Relaxed structures from a DFT study of the aqueous equilibrium [Pt(H2O)4]²⁺ + C2H3N3 ⇌ [Pt(C2H3N3)(H2O)3]²⁺ + H2O; ligand, in any protonation state: 1,2,4-triazole

They can include metastable forms and fragments. Learned potentials proposed many of the starting structures.

A dissolved species (2 C, 9 H, 3 N, 3 O and 1 Pt atoms, charge +2, singlet), relaxed in B3LYP-D4 in a continuum of water:
18
pbc="F F F"
Pt -0.339 -0.997 -0.463
C 1.024 2.72 0.266
N 1.123 2.28 1.549
C 0.702 1.001 1.562
N 0.36 0.686 0.325
N 0.56 1.76 -0.495
H 1.293 3.722 -0.062
H 0.656 0.352 2.434
O -0.287 -1.944 1.354
O -0.315 -0.047 -2.271
O -1.047 -2.758 -1.302
H 1.451 2.815 2.356
H -1.142 -1.884 1.821
H -0.092 -2.896 1.268
H -1.198 0.01 -2.681
H -0.021 0.882 -2.086
H -2.019 -2.781 -1.373
H -0.708 -2.92 -2.201

A dissolved species (2 C, 9 H, 3 N, 3 O and 1 Pt atoms, charge +2, singlet), relaxed in B3LYP-D4 in a continuum of water:
18
pbc="F F F"
Pt -0.814 0.531 0.604
C 1.773 -2.22 -0.791
N 2.254 -1.184 -1.531
C 1.512 -0.102 -1.224
N 0.616 -0.481 -0.33
N 0.773 -1.809 -0.052
H 2.172 -3.232 -0.822
H 1.635 0.895 -1.639
O -0.333 2.243 -0.411
O -1.238 -1.185 1.628
O -2.339 1.5 1.625
H -0.266 3.02 0.175
H -2.95 1.981 1.036
H -0.652 -1.888 1.247
H 3.031 -1.214 -2.194
H -2.012 2.158 2.266
H -1.002 2.468 -1.085
H -2.159 -1.479 1.498

A dissolved species (2 C, 9 H, 3 N, 3 O and 1 Pt atoms, charge +2, singlet), relaxed in B3LYP-D4 in a continuum of water:
18
pbc="F F F"
Pt -0.75 0.871 0.024
C 1.096 -2.706 0.069
N 2.219 -1.965 0.273
C 1.841 -0.672 0.294
N 0.533 -0.642 0.108
N 0.058 -1.914 -0.034
H 1.081 -3.792 0.004
H 2.497 0.183 0.439
O -2.106 2.44 -0.034
O 0.75 2.232 0.327
O -2.229 -0.516 -0.217
H -2.717 -0.407 -1.054
H -2.213 2.816 -0.927
H 0.451 3 0.85
H 3.172 -2.315 0.388
H -1.775 -1.397 -0.258
H -3 2.19 0.261
H 1.093 2.593 -0.513

A dissolved species (2 C, 9 H, 3 N, 3 O and 1 Pt atoms, charge +2, singlet), relaxed in B3LYP-D4 in a continuum of water:
18
pbc="F F F"
Pt -0.838 0.893 -0.039
C 0.985 -2.692 0.141
N 2.105 -1.956 0.371
C 1.736 -0.661 0.356
N 0.436 -0.623 0.125
N -0.044 -1.895 -0.011
H 0.963 -3.779 0.093
H 2.393 0.192 0.509
O -2.246 2.412 -0.185
O 0.572 2.343 0.287
O -2.299 -0.504 -0.333
H -2.737 -0.42 -1.201
H -1.876 3.297 -0.008
H 1.274 2.353 -0.39
H 3.051 -2.311 0.527
H -1.838 -1.383 -0.325
H -2.66 2.468 -1.066
H 1.023 2.267 1.149

A dissolved species with 12 outer waters (2 C, 33 H, 3 N, 15 O and 1 Pt atoms, charge +2, singlet), relaxed in B3LYP-D4 in a continuum of water:
54
pbc="F F F"
Pt 0.454 -0.631 0.228
C 2.598 -3.34 -1.859
N 3.193 -2.246 -2.402
C 2.608 -1.175 -1.833
N 1.695 -1.613 -0.98
N 1.682 -2.979 -0.991
H 2.854 -4.365 -2.118
H 2.846 -0.135 -2.037
O 0.985 1.141 -0.617
O -0.039 -2.438 1.054
O -0.875 0.302 1.492
H 1.245 1.83 0.068
H -1.668 0.661 0.966
H 0.355 -3.127 0.473
H 3.965 -2.234 -3.125
H -0.53 1.091 2.015
H 0.21 1.54 -1.12
H -1.033 -2.596 1.111
O 4.384 -3.328 -6.632
H 3.608 -3.902 -6.535
H 4.112 -2.661 -7.283
O -2.641 -2.66 1.406
H -2.625 -2.229 2.292
H -2.98 -3.557 1.553
O -4.18 -1.06 -0.29
H -4.103 -1.414 -1.189
H -3.656 -1.676 0.274
O -0.347 2.403 2.977
H -0.584 2.023 3.86
H -1.146 2.892 2.668
O -1.087 2.332 -1.723
H -0.959 3.206 -1.258
H -1.121 2.521 -2.673
O -2.846 1.264 0.115
H -3.389 0.467 -0.121
H -2.382 1.56 -0.7
O -1.133 1.085 5.245
H -1.877 1.498 5.711
H -1.517 0.299 4.795
O 1.508 3.048 1.119
H 2.414 3.273 1.38
H 1.013 2.844 1.948
O 5.167 -2.183 -4.261
H 4.899 -2.608 -5.113
H 5.974 -2.644 -3.986
O -1.9 -1.133 3.629
H -1.477 -0.653 2.879
H -1.221 -1.75 3.942
O -0.638 4.458 -0.139
H -1.329 4.265 0.533
H 0.189 4.127 0.269
O -2.521 3.513 1.7
H -3.295 3.958 2.077
H -2.86 2.735 1.203
